Relaxed crystal structures

Lu2SnO2 (I4/mmm), relaxed in r2SCAN+rVV10:
{"group": "I4/mmm", "cell": {"a": 3.705, "c": 13.619}, "sites": [["Lu", "4e", 0, 0, 0.3312], ["Sn", "2a", 0, 0, 0], ["O", "4d", 0, 0.5, 0.25]]}

Na2LuO2 (R-3m), relaxed in r2SCAN+rVV10:
{"group": "R-3m", "cell": {"a": 3.325, "c": 26.215}, "sites": [["Na", "6c", 0, 0, 0.228], ["Lu", "3a", 0, 0, 0], ["O", "6c", 0, 0, 0.3773]]}

LiMg2O2 (R-3m), relaxed in r2SCAN+rVV10:
{"group": "R-3m", "cell": {"a": 2.996, "c": 44.066}, "sites": [["Mg", "3a", 0, 0, 0], ["Mg", "6c", 0, 0, 0.3882], ["Mg", "3b", 0, 0, 0.5], ["Li", "6c", 0, 0, 0.2347], ["O", "6c", 0, 0, 0.306], ["O", "6c", 0, 0, 0.0821]]}

Na2AlO2 (R-3m), relaxed in r2SCAN+rVV10:
{"group": "R-3m", "cell": {"a": 2.91, "c": 25.367}, "sites": [["Na", "6c", 0, 0, 0.2291], ["Al", "3a", 0, 0, 0], ["O", "6c", 0, 0, 0.3723]]}

Na2AlO2 (R-3m), relaxed in PBEsol:
{"group": "R-3m", "cell": {"a": 2.927, "c": 25.407}, "sites": [["Na", "6c", 0, 0, 0.2286], ["Al", "3a", 0, 0, 0], ["O", "6c", 0, 0, 0.3724]]}

Th2O2Te (I4/mmm), relaxed in r2SCAN+rVV10:
{"group": "I4/mmm", "cell": {"a": 4.058, "c": 12.481}, "sites": [["Th", "4e", 0, 0, 0.3526], ["Te", "2a", 0, 0, 0], ["O", "4d", 0, 0.5, 0.25]]}

LiBe2O2 (R-3m), relaxed in r2SCAN+rVV10:
{"group": "R-3m", "cell": {"a": 2.618, "c": 20.217}, "sites": [["Be", "6c", 0, 0, 0.2348], ["Li", "3a", 0, 0, 0], ["O", "6c", 0, 0, 0.4013]]}

PbLu2O2 (I4/mmm), relaxed in r2SCAN+rVV10:
{"group": "I4/mmm", "cell": {"a": 3.726, "c": 13.709}, "sites": [["Lu", "4e", 0, 0, 0.3299], ["Pb", "2a", 0, 0, 0], ["O", "4d", 0, 0.5, 0.25]]}
